Relaxed point defects in TiAl2Si2Mo (Amm2)

Each is one defect in a periodic cell, named by the atoms that it adds and removes. Nearby atoms may have rearranged, and its site needn't be the most stable one. Unless it was free, the lattice is the bulk crystal's, which may come from another functional.

One Ti vacancy (Al18Mo9Si18Ti8), relaxed in r2SCAN:
53
Lattice="-3.6011 -5.4199 6.7098 -3.6011 5.4199 6.7098 -7.2021 -1.8066 -6.7098" pbc="T T T"
Al -5.396 -1.798 -3.453
Al -7.199 -0.027 -3.438
Mo -8.971 -3.592 -1.346
Mo -8.98 -0.026 -1.346
Mo -5.404 -0.013 -1.332
Si -7.192 -1.807 -0.808
Si -3.587 -1.807 -0.768
Si -7.215 1.796 -0.773
Si -8.999 -1.81 0.905
Si -5.414 -1.815 0.932
Si -5.401 1.806 0.933
Si -9.047 -5.519 0.981
Si -9.046 1.911 0.981
Ti -10.8 -3.634 1.204
Ti -7.203 -3.624 1.208
Ti -10.796 0.019 1.202
Ti -7.206 0.004 1.204
Ti -3.635 -0.005 1.227
Al -9.013 -3.626 3.334
Al -5.392 -3.607 3.34
Al -10.809 -1.809 3.33
Al -7.216 -1.814 3.331
Al -3.597 -1.795 3.35
Al -9.009 0.005 3.328
Al -5.414 -0.006 3.34
Al -1.788 -0.002 3.255
Al -10.79 1.837 3.265
Al -7.204 1.816 3.333
Al -3.601 1.79 3.347
Al -5.389 3.612 3.348
Al -7.19 -5.422 3.362
Mo -5.395 -5.416 5.427
Mo -12.592 -1.803 5.418
Mo -9.007 -1.806 5.391
Mo -5.424 -1.799 5.388
Mo -9.006 1.818 5.368
Mo -5.419 1.795 5.394
Si -10.811 0.01 5.94
Si -7.215 0.003 5.902
Si -3.598 -0.004 5.894
Si -7.194 -3.615 5.952
Si -3.593 -3.627 5.989
Si -3.59 3.631 5.988
Si -5.399 -0.001 7.621
Si -5.349 -3.714 7.686
Si -8.986 0.008 7.651
Si -5.349 3.711 7.688
Ti -10.761 -1.798 7.937
Ti -7.196 -1.809 7.924
Ti -7.196 1.813 7.918
Al -5.401 -1.824 10.044
Al -5.389 1.826 10.041
Al -7.187 0.005 10.081

One Mo vacancy (Al18Mo8Si18Ti9), relaxed in r2SCAN:
53
Lattice="-3.6011 -5.4199 6.7098 -3.6011 5.4199 6.7098 -7.2021 -1.8066 -6.7098" pbc="T T T"
Ti -7.192 -1.817 -5.507
Al -5.405 -1.798 -3.371
Al -7.21 -0.003 -3.4
Mo -8.948 -3.596 -1.302
Mo -8.982 0.001 -1.312
Mo -5.424 -0.003 -1.312
Si -7.193 -1.793 -0.77
Si -3.625 -1.8 -0.774
Si -7.212 1.792 -0.782
Si -9.012 -5.417 0.879
Si -9.014 -1.805 0.911
Si -5.392 1.796 0.906
Si -5.408 -1.807 0.976
Si -8.995 1.8 0.961
Ti -10.845 -3.615 1.159
Ti -7.2 -3.606 1.245
Ti -10.801 0.011 1.208
Ti -3.616 -0.02 1.239
Ti -7.198 -0.01 1.253
Al -9.015 -3.612 3.33
Al -10.819 -1.806 3.308
Al -1.798 -0.008 3.336
Al -10.793 1.809 3.338
Al -3.599 1.802 3.331
Al -5.401 3.615 3.324
Al -7.205 -5.418 3.35
Al -5.395 -3.613 3.415
Al -7.192 -1.819 3.441
Al -3.622 -1.8 3.446
Al -9.004 -0.011 3.357
Al -5.41 -0.003 3.423
Al -7.208 1.814 3.355
Mo -5.402 -5.459 5.396
Mo -12.59 -1.825 5.392
Mo -9.061 -1.827 5.395
Mo -9.016 1.829 5.408
Mo -5.411 1.847 5.399
Si -7.174 -3.578 5.825
Si -3.626 -3.583 5.816
Si -7.188 -0.034 5.833
Si -3.634 -0.031 5.825
Si -10.795 0 5.919
Si -3.58 3.609 5.918
Si -5.408 -3.637 7.535
Si -5.411 0.022 7.539
Si -8.992 0.011 7.629
Si -5.405 3.616 7.652
Ti -10.801 -1.805 7.928
Ti -7.173 -1.808 7.872
Ti -7.212 1.828 7.951
Al -5.402 -1.814 10.034
Al -7.189 -0.001 10.038
Al -5.402 1.821 10.061

One Al vacancy (Al17Mo9Si18Ti9), relaxed in r2SCAN:
53
Lattice="-3.6011 -5.4199 6.7098 -3.6011 5.4199 6.7098 -7.2021 -1.8066 -6.7098" pbc="T T T"
Ti -7.182 -1.802 -5.507
Al -8.841 -1.797 -3.385
Al -5.436 -1.773 -3.355
Al -7.099 0.204 -3.366
Mo -8.981 -3.609 -1.342
Mo -9.006 0.003 -1.344
Mo -5.358 0.049 -1.329
Si -7.168 -1.799 -0.838
Si -3.599 -1.807 -0.794
Si -7.212 1.816 -0.83
Si -8.994 -5.416 0.935
Si -8.958 -1.809 0.932
Si -5.413 -1.795 0.942
Si -9.002 1.811 0.895
Si -5.389 1.812 0.891
Ti -7.181 -3.638 1.119
Ti -7.196 0.03 1.116
Ti -10.775 -3.592 1.21
Ti -10.776 -0.021 1.202
Ti -3.593 -0.017 1.195
Al -7.162 -5.417 3.306
Al -8.684 -3.34 3.325
Al -5.667 -3.317 3.329
Al -8.719 -0.29 3.322
Al -5.703 -0.272 3.326
Al -3.689 1.603 3.337
Al -10.656 1.661 3.318
Al -7.218 1.807 3.301
Al -10.811 -1.858 3.363
Al -3.577 -1.746 3.365
Al -5.347 3.581 3.353
Mo -5.405 -5.393 5.393
Mo -12.626 -1.807 5.376
Mo -8.969 1.769 5.383
Mo -5.414 1.767 5.388
Mo -9.034 -1.81 5.462
Mo -5.347 -1.791 5.464
Si -7.178 -3.574 5.884
Si -3.582 -3.606 5.917
Si -10.816 -0.011 5.883
Si -7.191 -0.034 5.875
Si -3.565 0.006 5.926
Si -3.62 3.604 5.894
Si -5.393 -3.605 7.637
Si -8.99 -0.011 7.595
Si -5.407 0.004 7.619
Si -5.383 3.606 7.637
Ti -10.807 -1.806 7.92
Ti -7.207 -1.81 7.927
Ti -7.213 1.833 7.909
Al -5.547 -1.811 10.037
Al -7.338 0.15 10.027
Al -5.397 1.808 10.014

One Si vacancy (Al18Mo9Si17Ti9), relaxed in r2SCAN:
53
Lattice="-3.6011 -5.4199 6.7098 -3.6011 5.4199 6.7098 -7.2021 -1.8066 -6.7098" pbc="T T T"
Ti -7.24 -1.805 -5.567
Al -8.787 -2.121 -3.361
Al -5.715 -2.113 -3.369
Al -7.252 -0.036 -3.362
Mo -9.067 0.015 -1.306
Mo -5.389 -0.003 -1.304
Mo -9.137 -3.7 -1.231
Al -7.234 -1.868 -0.986
Si -3.597 -1.827 -0.785
Si -7.232 1.779 -0.791
Si -9.019 -1.843 0.841
Si -9.032 -5.449 0.894
Si -5.453 -1.83 0.855
Si -9.057 1.793 0.934
Si -5.413 1.774 0.925
Ti -10.825 -0.051 1.132
Ti -7.245 -3.658 1.212
Ti -10.85 -3.644 1.222
Ti -3.603 -0.052 1.213
Ti -7.248 0.011 1.202
Al -7.323 -5.642 3.338
Al -8.984 -3.67 3.343
Al -5.584 -3.645 3.317
Al -10.795 -1.831 3.313
Al -7.372 -1.69 3.307
Al -5.428 -0.038 3.302
Al -12.329 0.235 3.331
Al -9.291 0.262 3.324
Al -3.507 1.647 3.324
Al -5.282 3.601 3.325
Al -3.653 -1.902 3.365
Al -7.199 1.829 3.368
Mo -5.439 -5.441 5.365
Mo -12.607 -1.799 5.393
Mo -9.039 -1.811 5.401
Mo -5.456 -1.842 5.377
Mo -5.409 1.783 5.37
Mo -8.923 1.739 5.475
Si -3.666 -3.65 5.896
Si -7.238 -3.635 5.902
Si -10.819 0.02 5.878
Si -7.198 -0.036 5.916
Si -3.652 -0.036 5.883
Si -3.63 3.61 5.885
Si -5.44 -3.637 7.634
Si -9.026 -0.023 7.625
Si -5.426 -0.024 7.659
Si -5.397 3.582 7.666
Ti -10.833 -1.85 7.912
Ti -7.217 -1.827 7.918
Ti -7.206 1.8 7.921
Al -5.471 -1.797 10.057
Al -7.141 0.172 10.054
